Relaxed point defects in SmZnAsO (P4/nmm)

Each is one defect in a periodic cell, named by the atoms that it adds and removes. Nearby atoms may have rearranged, and its site needn't be the most stable one. Unless it was free, the lattice is the bulk crystal's, which may come from another functional.

One O vacancy (As16O15Sm16Zn16, charge +1, atomic moments summing to 0.4 μB), loosely relaxed in r2SCAN:
63
Lattice="-7.9906 -7.9906 0 7.9906 -7.9906 0 0 -7.9906 8.9715" pbc="T T T"
Zn 1.005 -12.994 0.014
Zn -4.989 -10.969 0.02
Zn 3.001 -11.004 0.022
Zn -6.984 -8.977 0.015
Zn -3.01 -8.972 0.025
Zn 4.985 -8.985 0.004
Zn -3.012 -5.009 0.027
Zn 4.985 -4.997 0.001
As -1.002 -12.985 1.569
As 2.989 -13.015 1.621
As -4.998 -8.959 1.62
As -0.988 -8.973 1.559
As 2.994 -8.992 1.583
As 6.99 -8.987 1.571
As -0.987 -5.01 1.559
As 2.996 -4.99 1.582
Sm -3.016 -14.98 3.329
Sm 0.906 -14.98 3.257
Sm -6.984 -10.983 3.343
Sm -3.005 -10.985 3.343
Sm 1.006 -10.986 3.342
Sm 4.986 -10.985 3.343
Sm -2.916 -6.99 3.272
Sm 1.011 -6.989 3.332
O 1.048 -16.927 4.487
O -1.01 -14.98 4.463
O -2.998 -12.982 4.483
O 1.048 -13.032 4.486
O 4.943 -13.03 4.48
O -4.997 -10.995 4.495
O -1.002 -10.985 4.482
O 2.993 -10.974 4.494
O 6.989 -10.984 4.482
O 0.993 -8.988 4.486
O 4.993 -8.987 4.483
O -3.047 -8.94 4.481
O -0.996 -6.989 4.473
O 2.991 -6.989 4.482
O 0.993 -4.99 4.487
Sm -1.002 -16.968 5.619
Sm -5 -12.998 5.637
Sm -1.002 -12.991 5.619
Sm 6.984 -12.988 5.623
Sm -1.006 -8.981 5.622
Sm 2.99 -8.972 5.636
Sm 2.989 -17.065 5.7
Sm 2.987 -12.894 5.699
As 1.046 -14.98 7.337
As -2.998 -18.966 7.403
As 1.01 -18.982 7.4
As -6.995 -14.981 7.387
As -2.996 -14.98 7.387
As 4.961 -14.983 7.356
As -2.998 -10.995 7.404
As 1.01 -10.977 7.399
Zn -0.973 -14.982 8.91
Zn 6.971 -14.982 8.927
Zn -0.996 -18.974 8.964
Zn 1.015 -16.965 8.959
Zn -4.996 -14.983 8.96
Zn 3 -14.983 8.97
Zn 1.015 -12.996 8.958
Zn -0.995 -10.99 8.965

One As vacancy (As15O16Sm16Zn16, charge -3), relaxed in r2SCAN:
63
Lattice="-7.9906 -7.9906 0 7.9906 -7.9906 0 0 -7.9906 8.9715" pbc="T T T"
Zn -0.966 -10.985 0.047
Zn 3 -11.025 0.048
Zn -4.992 -10.949 0.046
Zn -2.83 -8.837 0.032
Zn 6.908 -6.994 0.003
Zn -2.828 -5.157 0.036
Zn -3.061 -12.991 0.083
Zn 0.994 -13.031 0.053
Zn 4.92 -8.984 0.088
Zn -6.996 -8.933 0.057
Zn -0.966 -2.99 0.052
As -1.008 -13.018 1.606
As 3.014 -13.045 1.589
As -0.931 -9.011 1.58
As 6.984 -8.956 1.609
As -4.98 -8.939 1.594
As -0.911 -4.984 1.556
As 3.004 -9.074 1.67
As 3.009 -4.919 1.659
Sm -3.051 -14.985 3.319
Sm 0.936 -6.995 3.265
Sm 0.981 -14.984 3.396
Sm -7.028 -11.007 3.359
Sm -3.026 -10.994 3.369
Sm 0.962 -10.974 3.36
Sm 4.962 -10.987 3.368
Sm -3.056 -6.997 3.382
O -1.055 -14.988 4.435
O 2.931 -6.993 4.447
O 0.971 -16.986 4.528
O -3.04 -12.993 4.504
O 0.97 -12.983 4.526
O 4.938 -12.994 4.52
O -5.028 -10.985 4.537
O -1.03 -10.987 4.531
O 2.963 -10.995 4.54
O 6.961 -10.993 4.525
O -3.055 -8.988 4.525
O 0.953 -8.975 4.492
O 4.95 -8.987 4.506
O -1.052 -6.993 4.5
O 0.956 -5.013 4.492
O 2.937 -14.99 4.62
Sm -5.037 -13.02 5.646
Sm 6.956 -12.981 5.649
Sm 2.952 -8.956 5.645
Sm 2.936 -17.023 5.727
Sm -1.046 -16.946 5.679
Sm -1.044 -13.027 5.673
Sm 2.933 -12.956 5.72
Sm -1.037 -8.995 5.65
As 1.021 -19.093 7.418
As -7.091 -14.98 7.394
As -3.043 -14.989 7.357
Zn 0.565 -14.982 7.443
As 1.022 -10.849 7.41
As -2.987 -18.976 7.456
As 4.862 -14.988 7.462
As -2.982 -10.999 7.461
Zn 0.996 -16.918 8.842
Zn 0.993 -13.017 8.788
Zn -4.997 -14.988 8.889
Zn 2.673 -14.957 8.858

One As vacancy (As15O16Sm16Zn16, charge -1), loosely relaxed in r2SCAN:
63
Lattice="-7.9906 -7.9906 0 7.9906 -7.9906 0 0 -7.9906 8.9715" pbc="T T T"
Zn -0.986 -14.98 0.023
Zn -5.001 -11.005 0.04
Zn 2.995 -10.984 0.049
Zn -2.976 -8.918 0.026
Zn 4.98 -8.948 0.049
Zn -5.037 -6.993 0.034
Zn -2.979 -5.067 0.036
Zn 4.976 -5.039 0.044
Zn 0.992 -12.964 0.067
Zn -0.978 -10.953 0.052
Zn -6.99 -9.011 0.06
Zn -0.983 -3.023 0.052
As -0.945 -8.891 1.483
As -0.97 -5.054 1.518
As 2.964 -5.034 1.529
As -0.994 -12.986 1.62
As 2.981 -13.001 1.626
As -4.998 -8.987 1.619
As 2.998 -8.986 1.571
As 7.01 -8.979 1.617
Sm -3.011 -14.988 3.327
Sm -3.002 -10.991 3.334
Sm 4.987 -10.984 3.335
Sm -2.982 -6.991 3.334
Sm 0.99 -6.993 3.279
Sm 1.003 -14.986 3.424
Sm -6.988 -10.973 3.374
Sm 1.005 -11.003 3.372
O -1.015 -14.985 4.541
O -3.016 -12.983 4.477
O 5.007 -12.985 4.483
O -4.987 -10.981 4.502
O -1.008 -10.991 4.486
O 3.001 -10.999 4.508
O 6.983 -10.984 4.493
O -2.983 -8.992 4.478
O 0.994 -8.988 4.479
O 4.98 -8.995 4.489
O -0.993 -6.995 4.477
O 2.975 -6.994 4.459
O 0.994 -4.998 4.481
O 0.999 -16.963 4.597
O 3.001 -14.982 4.571
O 1.001 -13.005 4.598
Sm -5.006 -13.001 5.627
Sm 6.994 -12.991 5.633
Sm -0.997 -8.988 5.632
Sm 2.984 -8.977 5.629
Sm -1.052 -16.984 5.668
Sm 3.042 -16.991 5.678
Sm -1.054 -12.986 5.664
Sm 3.047 -12.973 5.678
As -2.986 -18.979 7.447
As 1.004 -18.928 7.423
As -7.01 -14.98 7.435
As -3.174 -14.98 7.369
As 5.099 -14.985 7.389
As -2.989 -10.992 7.447
As 1.004 -11.04 7.422
Zn -0.785 -14.964 8.368
Zn 2.816 -14.997 8.537
Zn 1.04 -16.763 8.803
Zn 0.987 -13.209 8.788

One As vacancy (As15O16Sm16Zn16, charge -4, atomic moments summing to 0.5 μB), loosely relaxed in r2SCAN:
63
Lattice="-7.9906 -7.9906 0 7.9906 -7.9906 0 0 -7.9906 8.9715" pbc="T T T"
Zn 0.993 -13.026 0.044
Zn -0.983 -10.98 0.049
Zn 2.961 -10.984 0.042
Zn -6.997 -8.943 0.047
Zn -2.841 -8.857 0.036
Zn -2.84 -5.131 0.033
Zn 2.96 -2.999 0.044
Zn 4.91 -8.972 0.086
Zn 4.918 -5.008 0.079
Zn -0.99 -3.001 0.056
As -1.01 -13.022 1.596
As 3.005 -13.027 1.572
As -4.985 -8.951 1.575
As 6.981 -8.951 1.597
As -1 -9.055 1.657
As 3.001 -9.064 1.677
As -0.997 -4.931 1.657
As 3.005 -4.928 1.669
Sm -3.052 -14.984 3.332
Sm -3.012 -6.995 3.345
Sm 0.948 -6.994 3.256
Sm 0.98 -14.986 3.376
Sm -7.022 -11.011 3.359
Sm -3.016 -10.989 3.394
Sm 0.969 -10.967 3.358
Sm 4.97 -10.99 3.394
O -1.053 -14.986 4.419
O -1.02 -18.975 4.549
O -3.03 -16.973 4.527
O 0.976 -16.996 4.475
O 2.98 -14.985 4.506
O -3.029 -12.996 4.527
O 0.976 -12.975 4.473
O 4.95 -13.002 4.538
O -5.029 -10.98 4.55
O -3.039 -8.978 4.538
O 0.966 -8.972 4.495
O -1.027 -6.994 4.503
O 2.935 -6.994 4.467
O 0.966 -5.016 4.495
O -1.019 -10.996 4.552
O 2.959 -11.001 4.554
Sm 2.915 -16.955 5.71
Sm -1.006 -16.927 5.686
Sm -5.03 -13.008 5.656
Sm -1.005 -13.045 5.684
Sm 2.913 -13.016 5.71
Sm 6.964 -12.984 5.658
Sm -1.026 -8.995 5.659
Sm 2.96 -8.971 5.656
Zn 0.755 -14.986 7.296
As 0.991 -19.07 7.426
As -7.047 -14.983 7.383
As -3.007 -14.986 7.377
As 0.987 -10.892 7.432
As -3.006 -18.974 7.455
As 4.929 -14.984 7.457
As -3.004 -10.989 7.456
Zn 2.673 -14.962 8.807
Zn 0.871 -16.809 8.883
Zn -4.979 -14.985 8.887
Zn 0.845 -13.15 8.861
Zn 6.95 -14.983 8.956

One Sm vacancy (As16O16Sm15Zn16, charge -3), relaxed in r2SCAN:
63
Lattice="-7.9906 -7.9906 0 7.9906 -7.9906 0 0 -7.9906 8.9715" pbc="T T T"
Zn -3.019 -9.006 0.002
Zn -3.021 -4.971 0.003
Zn -0.978 -14.98 0.086
Zn 0.998 -12.986 0.102
Zn -6.993 -8.977 0.101
Zn -5.009 -6.988 0.087
As -0.995 -8.98 1.545
As 2.988 -8.978 1.537
As -0.993 -5.003 1.544
As 2.989 -5.003 1.535
As -1.028 -12.955 1.602
As 3.021 -12.959 1.609
As -4.97 -9.01 1.606
As 6.962 -9.017 1.603
Sm -2.943 -14.981 3.34
Sm -2.994 -10.986 3.304
Sm 1.002 -11.042 3.338
Sm 4.996 -10.987 3.306
Sm -6.989 -10.93 3.339
Sm -3.049 -6.991 3.338
Sm 1.001 -6.99 3.334
O -1.021 -10.963 4.445
O 6.97 -11.011 4.445
O -3.023 -12.961 4.451
O 5.018 -12.962 4.453
O -4.974 -11.009 4.45
O 3.016 -10.964 4.452
O -2.974 -9.011 4.451
O 0.999 -8.987 4.468
O 4.967 -9.01 4.451
O -0.997 -6.99 4.466
O 2.993 -6.99 4.469
O 0.999 -4.994 4.469
O 0.997 -17.149 4.604
O -1.173 -14.981 4.603
O 3.168 -14.981 4.605
O 0.997 -12.812 4.607
Sm -0.961 -16.937 5.565
Sm 2.953 -16.938 5.568
Sm -4.986 -12.971 5.604
Sm -0.962 -13.026 5.566
Sm 2.954 -13.025 5.57
Sm 6.977 -12.97 5.602
Sm -1.015 -9.002 5.599
Sm 3.004 -9 5.604
As -2.989 -18.966 7.336
As -2.991 -10.992 7.337
As 1.003 -19.019 7.42
As -6.99 -14.977 7.448
As -3.058 -14.979 7.416
As 0.993 -14.982 7.373
As 5.059 -14.981 7.415
As 1 -10.939 7.42
Zn -1.021 -14.982 8.923
Zn 3.016 -14.982 8.913
Zn 0.993 -12.973 8.947
Zn -2.973 -20.948 8.967
Zn -1.022 -18.995 8.955
Zn 3.025 -19.002 8.955
Zn -4.964 -18.949 8.952
Zn 0.993 -16.988 8.952
Zn 5.014 -17.003 8.969
Zn -1.023 -10.967 8.955

One interstitial As atom (As17O16Sm16Zn16, charge +1), loosely relaxed in r2SCAN:
65
Lattice="-7.9906 -7.9906 0 7.9906 -7.9906 0 0 -7.9906 8.9715" pbc="T T T"
Zn -1 -10.988 0.002
Zn 3.006 -11.002 0.009
Zn 0.982 -8.973 0.001
Zn -0.962 -6.977 0.017
Zn 3.047 -6.977 0.038
Zn -2.981 -12.957 0.079
Zn 1.092 -12.893 0.082
Zn -2.996 -4.99 0.075
Zn 1.004 -4.988 0.111
As 0.314 -16.197 1.353
As -5.069 -8.972 1.484
As 3.002 -9.007 1.549
As -0.951 -13.003 1.567
As 6.384 -9.442 1.619
As -1.08 -8.997 1.569
As -1.009 -5.024 1.609
As 3.022 -4.971 1.598
As 3.026 -12.978 1.669
Sm -2.93 -15.009 3.332
Sm -2.97 -10.961 3.298
Sm -7.019 -10.926 3.347
Sm 1.006 -6.97 3.29
Sm 1.02 -10.973 3.385
Sm -2.98 -6.953 3.405
Sm 4.965 -11.025 3.509
Sm 1.096 -14.859 3.646
O -2.955 -12.967 4.4
O -4.987 -10.934 4.409
O 3.031 -6.973 4.372
O 1.009 -4.955 4.394
O -1.004 -10.957 4.466
O -2.987 -8.982 4.479
O 1.005 -8.956 4.465
O -0.969 -6.976 4.481
O -0.975 -18.95 4.558
O -2.973 -16.953 4.572
O 1.019 -16.965 4.581
O -0.993 -14.961 4.564
O 5.019 -12.997 4.601
O 2.975 -10.955 4.582
O 3.084 -14.949 4.661
O 1.018 -12.871 4.65
Sm -4.963 -12.949 5.507
Sm 7.063 -12.963 5.634
Sm -0.995 -8.971 5.597
Sm 3.013 -8.905 5.596
Sm -0.985 -16.961 5.712
Sm 3.029 -17.014 5.675
Sm -1.052 -12.933 5.661
Sm 3.038 -12.925 5.788
As -6.748 -14.718 7.189
As -3.094 -11.087 7.297
As -3.007 -18.983 7.398
As 0.997 -18.955 7.415
As 5.08 -14.95 7.391
As -2.943 -14.924 7.385
As 1.051 -14.928 7.438
As 0.932 -11.017 7.372
Zn 1.274 -8.875 8.295
Zn -0.816 -22.668 8.622
Zn 4.902 -17.006 8.707
Zn -2.943 -16.952 8.84
Zn -1.081 -11.121 8.847
Zn 2.982 -11.014 8.945
Zn -4.899 -14.879 8.959

One interstitial As atom (As17O16Sm16Zn16, charge +3), loosely relaxed in r2SCAN:
65
Lattice="-7.9906 -7.9906 0 7.9906 -7.9906 0 0 -7.9906 8.9715" pbc="T T T"
Zn 0.998 -8.96 0.038
Zn -0.954 -6.983 0.046
Zn 2.964 -6.981 0.042
Zn -2.935 -4.95 0.004
Zn 0.998 -5.042 0.049
Zn 4.934 -4.942 0.009
Zn 0.988 -12.615 0.052
As 1.029 -15.181 0.89
As -1.006 -12.98 1.532
As 3.005 -13.002 1.52
As -5.032 -8.971 1.458
As 7.039 -8.991 1.465
As -1.033 -8.993 1.609
As 3.031 -8.994 1.604
As -1.008 -4.966 1.614
As 3.005 -4.957 1.61
Sm -2.989 -10.99 3.349
Sm 4.998 -10.989 3.347
Sm -3.013 -14.975 3.387
Sm -6.988 -11.001 3.392
Sm 1.004 -10.972 3.385
Sm -2.972 -6.984 3.394
Sm 1.005 -6.988 3.384
Sm 1.008 -14.961 3.67
O -5.002 -14.977 4.535
O -6.989 -12.99 4.539
O -2.999 -12.971 4.478
O 5.002 -12.97 4.485
O -4.985 -10.98 4.479
O -1.008 -10.988 4.474
O 3.01 -10.992 4.472
O 6.986 -10.981 4.477
O -3 -8.996 4.477
O 1.003 -8.984 4.526
O 5.003 -8.996 4.465
O -0.989 -6.987 4.543
O 1.005 -17.021 4.576
O -1.049 -14.981 4.556
O 3.049 -14.983 4.586
O 1.004 -12.929 4.581
Sm -4.97 -12.952 5.627
Sm 6.97 -12.95 5.632
Sm -1.025 -9.015 5.618
Sm 3.028 -9.017 5.608
Sm -1.024 -17.007 5.664
Sm 3.023 -17.009 5.678
Sm -1.035 -12.957 5.661
Sm 3.035 -12.959 5.67
As 1.001 -18.909 7.349
As -2.854 -14.963 7.312
As 4.881 -14.96 7.329
As 1.002 -11.158 7.271
As -2.999 -18.958 7.371
As -6.99 -15.016 7.418
As 1.004 -14.992 7.424
As -2.992 -10.98 7.371
Zn -4.666 -14.901 8.792
Zn 0.987 -9.415 8.799
Zn -1.034 -18.901 8.94
Zn 3.03 -18.906 8.94
Zn -2.941 -16.963 8.927
Zn 4.945 -16.974 8.932
Zn 6.663 -14.9 8.858
Zn -1.014 -11.08 8.9
Zn 3.008 -11.074 8.897

One interstitial As atom (As17O16Sm16Zn16, charge -1), loosely relaxed in r2SCAN:
65
Lattice="-7.9906 -7.9906 0 7.9906 -7.9906 0 0 -7.9906 8.9715" pbc="T T T"
Zn 0.924 -12.897 0.002
Zn 0.918 -8.956 0.023
Zn 5.006 -8.953 0.034
Zn 4.995 -5.009 0.002
Zn -2.991 -4.906 0
Zn -0.996 -14.959 0.062
Zn -1.059 -10.944 0.063
Zn -3.099 -8.964 0.098
Zn -6.951 -8.934 0.091
Zn -1.058 -6.97 0.051
Zn -0.988 -2.947 0.054
As 2.963 -12.792 1.484
As -5.015 -10.209 1.478
As -5.029 -7.796 1.478
As 2.965 -5.154 1.48
As -1.032 -12.949 1.613
As -1.065 -8.954 1.622
As 2.957 -8.952 1.558
As 6.998 -8.955 1.621
As -1.026 -4.96 1.603
Sm -3.036 -14.952 3.328
Sm 0.985 -10.948 3.339
Sm 4.956 -10.947 3.32
Sm 0.986 -6.962 3.339
Sm 0.988 -14.92 3.438
Sm -3.013 -10.984 3.426
Sm -3.023 -6.935 3.403
Sm -7.005 -10.987 3.455
O 1.001 -16.945 4.521
O -5.022 -14.96 4.5
O -1.06 -14.959 4.467
O -7.004 -12.983 4.511
O -3.035 -12.979 4.509
O 0.988 -12.925 4.506
O 4.952 -12.928 4.493
O -0.999 -10.959 4.503
O 2.969 -10.944 4.494
O 6.922 -10.944 4.468
O -3.042 -8.954 4.509
O 0.989 -8.955 4.476
O 4.944 -8.956 4.47
O -1.01 -6.954 4.488
O 2.98 -14.932 4.608
O -5.01 -10.973 4.619
Sm -1.041 -16.946 5.615
Sm -1.03 -12.963 5.648
Sm 6.956 -12.944 5.639
Sm -1.027 -8.952 5.627
Sm 2.967 -8.956 5.636
Sm 2.975 -16.946 5.707
Sm -5.016 -12.974 5.666
Sm 2.977 -12.932 5.656
As -2.896 -18.964 7.312
As -7.149 -14.924 7.31
As -2.902 -14.931 7.314
As 0.846 -10.958 7.311
As 0.919 -18.917 7.387
As 0.913 -14.976 7.376
As 5.022 -14.974 7.384
As -2.97 -10.926 7.389
Zn -5.023 -14.609 8.445
Zn 2.966 -11.289 8.41
Zn 2.97 -18.85 8.912
Zn 2.966 -15.056 8.885
Zn 0.934 -13.008 8.97

One interstitial As atom (As17O16Sm16Zn16, charge -3), loosely relaxed in r2SCAN:
65
Lattice="-7.9906 -7.9906 0 7.9906 -7.9906 0 0 -7.9906 8.9715" pbc="T T T"
Zn -0.954 -10.983 0.037
Zn -6.974 -9.032 0.047
Zn -3.047 -9.03 0.018
Zn 2.994 -7.005 0.049
Zn 0.951 -5.031 0.041
Zn -0.894 -14.996 0.062
Zn -2.903 -13.026 0.062
Zn 0.952 -8.951 0.084
Zn 5.047 -8.974 0.058
Zn -1.082 -6.991 0.118
Zn -1.007 -2.996 0.079
As -5.012 -7.068 1.401
As -0.823 -12.99 1.536
As -5.006 -9.611 1.497
As -1.04 -9.008 1.643
As 3.009 -8.944 1.596
As -1.03 -4.989 1.62
As 3.022 -5.041 1.567
As 3.111 -12.399 1.749
As 6.988 -9.005 1.665
Sm 0.996 -6.987 3.35
Sm -3.025 -14.996 3.358
Sm -6.981 -10.985 3.39
Sm -3.027 -11.002 3.358
Sm 1.059 -11.006 3.388
Sm -3.019 -6.941 3.448
Sm 1.034 -14.946 3.475
Sm 4.981 -10.955 3.462
O 1.007 -9.002 4.438
O -0.982 -18.974 4.54
O 1.029 -16.97 4.521
O -1.041 -14.974 4.469
O -6.996 -12.99 4.506
O -3.02 -12.998 4.486
O -1.012 -11.034 4.451
O -3.046 -8.994 4.484
O -0.987 -6.988 4.491
O 2.972 -6.993 4.505
O -3.021 -16.947 4.551
O 1.017 -12.97 4.583
O 4.995 -12.965 4.605
O -5.002 -10.981 4.561
O 3.003 -14.96 4.657
O 2.992 -10.962 4.669
Sm -1.033 -12.991 5.649
Sm -1.019 -9.03 5.575
Sm -1.005 -16.958 5.654
Sm 2.997 -16.992 5.707
Sm -5.011 -12.974 5.674
Sm 7.009 -13.008 5.696
Sm 2.943 -8.951 5.695
Sm 2.996 -12.968 5.763
As 0.727 -7.303 7.22
As -2.856 -15.077 7.331
As -2.893 -19.052 7.372
As 0.947 -18.848 7.353
As 0.893 -11.08 7.372
As -2.925 -10.947 7.369
As 0.946 -14.995 7.457
As 4.997 -15.003 7.454
Zn -5.132 -14.518 8.102
Zn 2.994 -11.226 8.686
Zn 3.022 -18.804 8.822
Zn 1.327 -20.818 8.912
Zn -3.157 -12.966 8.945

One interstitial As atom (As17O16Sm16Zn16, charge +2, atomic moments summing to 0.6 μB), loosely relaxed in r2SCAN:
65
Lattice="-7.9906 -7.9906 0 7.9906 -7.9906 0 0 -7.9906 8.9715" pbc="T T T"
Zn 0.976 -8.974 0.027
Zn 4.949 -8.963 0.007
Zn -0.939 -6.987 0.039
Zn 2.963 -6.982 0.033
Zn 0.995 -5.042 0.046
Zn 4.952 -4.962 -0.001
Zn -1.041 -3.039 0.003
Zn 0.967 -12.601 0.182
As -6.465 -7.171 0.789
As -4.996 -9.111 1.467
As 6.94 -9.03 1.546
As -1.043 -12.964 1.573
As 3.113 -12.816 1.55
As -1.034 -8.985 1.6
As 2.976 -8.981 1.598
As -0.992 -4.999 1.614
As 2.998 -4.957 1.594
Sm -3.029 -14.989 3.362
Sm -7.009 -11.014 3.377
Sm -2.999 -11.012 3.353
Sm 0.989 -10.968 3.379
Sm 4.993 -10.973 3.352
Sm -2.98 -6.988 3.378
Sm 0.99 -6.997 3.368
Sm 0.93 -14.983 3.536
O 0.978 -17.015 4.541
O -1.066 -14.992 4.546
O 2.998 -14.989 4.5
O -7.008 -13.004 4.534
O -3.016 -12.987 4.49
O 0.981 -12.959 4.529
O 4.99 -12.986 4.493
O -5.008 -10.991 4.49
O -1.02 -10.987 4.482
O 2.987 -10.991 4.493
O 6.977 -10.997 4.498
O -3.018 -8.995 4.471
O 0.982 -8.986 4.523
O 4.981 -8.992 4.494
O -1.006 -6.992 4.538
O 2.977 -6.996 4.51
Sm 2.991 -16.99 5.65
Sm -5.002 -12.975 5.636
Sm 3.003 -12.989 5.642
Sm -1.047 -9.009 5.637
Sm 2.993 -9.01 5.633
Sm -1.027 -17.02 5.67
Sm -1.034 -12.963 5.655
Sm 6.95 -12.968 5.658
As -2.824 -14.976 7.273
As 0.959 -11.144 7.304
As -2.984 -10.941 7.331
As -3.002 -18.973 7.35
As 0.978 -18.954 7.369
As -7.051 -15.064 7.386
As 1.008 -15.004 7.404
As 4.911 -14.965 7.374
Zn 2.969 -11.091 8.833
Zn 0.84 -9.332 8.818
Zn 3.034 -18.844 8.872
Zn -2.943 -17.005 8.92
Zn 6.793 -14.951 8.947
Zn -4.357 -14.772 8.944
Zn -2.859 -12.82 8.938
Zn -1.062 -18.931 8.964

One interstitial As atom (As17O16Sm16Zn16, charge -2, atomic moments summing to 0.5 μB), loosely relaxed in r2SCAN:
65
Lattice="-7.9906 -7.9906 0 7.9906 -7.9906 0 0 -7.9906 8.9715" pbc="T T T"
Zn 1.136 -12.914 0.024
Zn -6.961 -9.037 0.032
Zn -3.04 -9.028 0.034
Zn 2.996 -7.009 0.047
Zn 0.946 -5.024 0.039
Zn -3.071 -4.941 0.014
Zn -0.927 -14.988 0.11
Zn -2.935 -13.014 0.052
Zn -0.988 -10.988 0.063
Zn 0.952 -8.976 0.054
Zn 5.038 -8.977 0.061
Zn -1.053 -6.988 0.123
Zn -0.999 -2.988 0.074
As -5.006 -7.102 1.424
As -5.003 -9.622 1.501
As 2.998 -5.032 1.545
As -0.925 -12.98 1.611
As 3.033 -12.433 1.649
As -1.03 -9 1.642
As 2.992 -8.96 1.577
As 7.013 -9.001 1.649
As -1.036 -4.983 1.628
Sm -3.016 -14.987 3.344
Sm -6.971 -10.987 3.388
Sm -3.02 -10.991 3.364
Sm 1.038 -10.98 3.401
Sm 4.975 -10.969 3.41
Sm 1.006 -6.99 3.354
Sm 1.025 -14.96 3.504
Sm -3.004 -6.96 3.456
O -0.997 -18.971 4.498
O -3.021 -16.961 4.513
O 1.029 -16.984 4.542
O -5.005 -14.982 4.501
O -1.05 -14.983 4.472
O -6.984 -12.989 4.49
O -3.018 -12.992 4.483
O -1.014 -11.006 4.472
O -3.026 -8.992 4.511
O 1.015 -8.983 4.487
O -0.975 -6.989 4.504
O 1.02 -12.961 4.57
O 4.983 -12.965 4.568
O -4.994 -10.976 4.568
O 2.997 -10.966 4.625
O 3.01 -14.968 4.66
Sm -1.013 -16.976 5.639
Sm -5 -12.972 5.649
Sm -1.029 -12.987 5.639
Sm -1.01 -9.009 5.617
Sm 3.006 -16.991 5.719
Sm 3.002 -12.966 5.744
Sm 7.003 -12.984 5.66
Sm 2.983 -8.959 5.677
As -7.202 -15.121 7.287
As -2.818 -15.06 7.327
As -2.896 -19.035 7.358
As 0.929 -18.935 7.367
As 0.955 -14.997 7.447
As 0.895 -11.049 7.352
As -2.92 -10.947 7.366
As 5.025 -14.997 7.455
Zn -5.029 -14.602 8.151
Zn 2.994 -11.223 8.668
Zn 3.004 -18.812 8.778

One interstitial Sm atom (As16O16Sm17Zn16, charge +3), relaxed in r2SCAN:
65
Lattice="-7.9906 -7.9906 0 7.9906 -7.9906 0 0 -7.9906 8.9715" pbc="T T T"
Sm 0.982 -14.995 1.324
As -1.011 -12.957 1.481
As 3.007 -12.979 1.501
As -4.979 -9 1.486
As 6.978 -9.021 1.469
As -0.988 -8.981 1.569
As 2.984 -8.973 1.561
As -0.983 -5 1.566
As 2.98 -5.004 1.557
Sm -2.991 -10.983 3.272
Sm 5.001 -10.985 3.272
Sm 1.005 -6.99 3.316
Sm -2.991 -14.98 3.365
Sm -6.983 -10.981 3.372
Sm 1.006 -10.986 3.376
Sm -2.988 -6.989 3.385
Sm 1.025 -14.973 4.17
O -3.006 -12.961 4.439
O -4.966 -10.999 4.445
O -1.019 -10.975 4.447
O 3.027 -10.969 4.446
O 6.976 -10.995 4.445
O 4.988 -9.008 4.44
O 5.016 -12.955 4.453
O -2.979 -9.013 4.454
O 1.004 -8.984 4.474
O -0.992 -6.99 4.478
O 2.997 -6.99 4.469
O 1.005 -4.993 4.472
O 1.007 -17.106 4.707
O -1.117 -14.979 4.68
O 3.137 -14.979 4.731
O 1.007 -12.849 4.715
Sm -4.986 -12.98 5.587
Sm 6.994 -12.973 5.591
Sm -1.001 -8.996 5.591
Sm 3.006 -8.988 5.587
Sm -1.107 -17.084 5.708
Sm 3.112 -17.097 5.723
Sm -1.114 -12.875 5.71
Sm 3.118 -12.862 5.724
As 1.006 -18.887 7.292
As -2.89 -14.98 7.281
As 4.89 -14.982 7.278
As 1.001 -11.085 7.28
As -2.994 -18.968 7.39
As 0.982 -14.988 7.357
As -3.004 -11.002 7.391
As -6.988 -14.982 7.51
Zn 1.002 -20.656 8.817
Zn -4.688 -14.978 8.769
Zn 6.681 -14.979 8.757
Zn 1.001 -9.302 8.783
Zn -1 -18.899 8.922
Zn 3.002 -18.906 8.941
Zn -2.922 -16.974 8.946
Zn 4.92 -16.984 8.943
Zn 2.954 -14.985 8.924
Zn -1 -11.069 8.909
Zn 2.999 -11.054 8.925
Zn 0.994 -16.953 8.96
Zn -0.973 -14.983 8.955
Zn -2.921 -12.989 8.958
Zn 0.995 -13.019 8.952
Zn 4.916 -12.983 8.952

One interstitial Sm atom (As16O16Sm17Zn16, charge +1), relaxed in r2SCAN:
65
Lattice="-7.9906 -7.9906 0 7.9906 -7.9906 0 0 -7.9906 8.9715" pbc="T T T"
Zn 2.98 -10.892 0.029
Zn -2.912 -8.984 0.011
Zn 4.897 -9 0.007
Zn -0.948 -6.991 0.037
Zn 2.93 -6.995 0.009
Zn -2.91 -4.994 0.009
Zn 4.895 -4.982 0.009
Zn 2.977 -3.093 0.036
Sm 0.95 -14.983 1.056
As 3.015 -12.959 1.478
As -1.036 -12.908 1.462
As 6.953 -9.067 1.459
As -4.973 -9.012 1.479
As -0.968 -8.954 1.607
As 2.954 -8.951 1.6
As -0.97 -5.029 1.608
As 2.952 -5.038 1.602
Sm -2.984 -14.982 3.341
Sm -2.985 -10.981 3.281
Sm 5.006 -10.989 3.282
Sm 1.01 -6.991 3.345
Sm -6.982 -10.988 3.353
Sm 1.008 -10.981 3.355
Sm -2.974 -6.99 3.375
Sm 1.043 -14.979 3.904
O -2.996 -12.971 4.449
O -4.976 -14.982 4.484
O -6.983 -12.978 4.497
O 5.017 -12.962 4.475
O -4.966 -10.999 4.453
O -1.008 -10.979 4.461
O 3.024 -10.971 4.455
O 6.983 -10.991 4.459
O -2.974 -9.008 4.476
O 1.007 -8.993 4.501
O 4.995 -9 4.451
O -0.996 -6.991 4.508
O 1.013 -17.06 4.636
O -1.063 -14.981 4.602
O 1.013 -12.899 4.638
O 3.098 -14.98 4.66
Sm -4.979 -12.978 5.613
Sm 6.995 -12.963 5.625
Sm -0.996 -9.006 5.627
Sm 3.012 -8.993 5.617
Sm 3.079 -17.067 5.708
Sm -1.069 -17.047 5.691
Sm -1.07 -12.914 5.69
Sm 3.082 -12.894 5.71
As 1 -18.811 7.292
As -2.822 -14.982 7.298
As 4.82 -14.98 7.294
As 1.005 -11.158 7.294
As -3.007 -18.96 7.418
As -6.962 -14.977 7.401
As 0.984 -14.984 7.361
As -3.005 -11.001 7.414
Zn 0.997 -20.594 8.791
Zn -4.65 -14.973 8.763
Zn 6.613 -14.975 8.773
Zn 0.999 -9.37 8.788
Zn -0.99 -18.863 8.97
Zn 0.992 -16.915 8.964
Zn 0.991 -13.053 8.966
Zn -0.987 -11.104 8.97
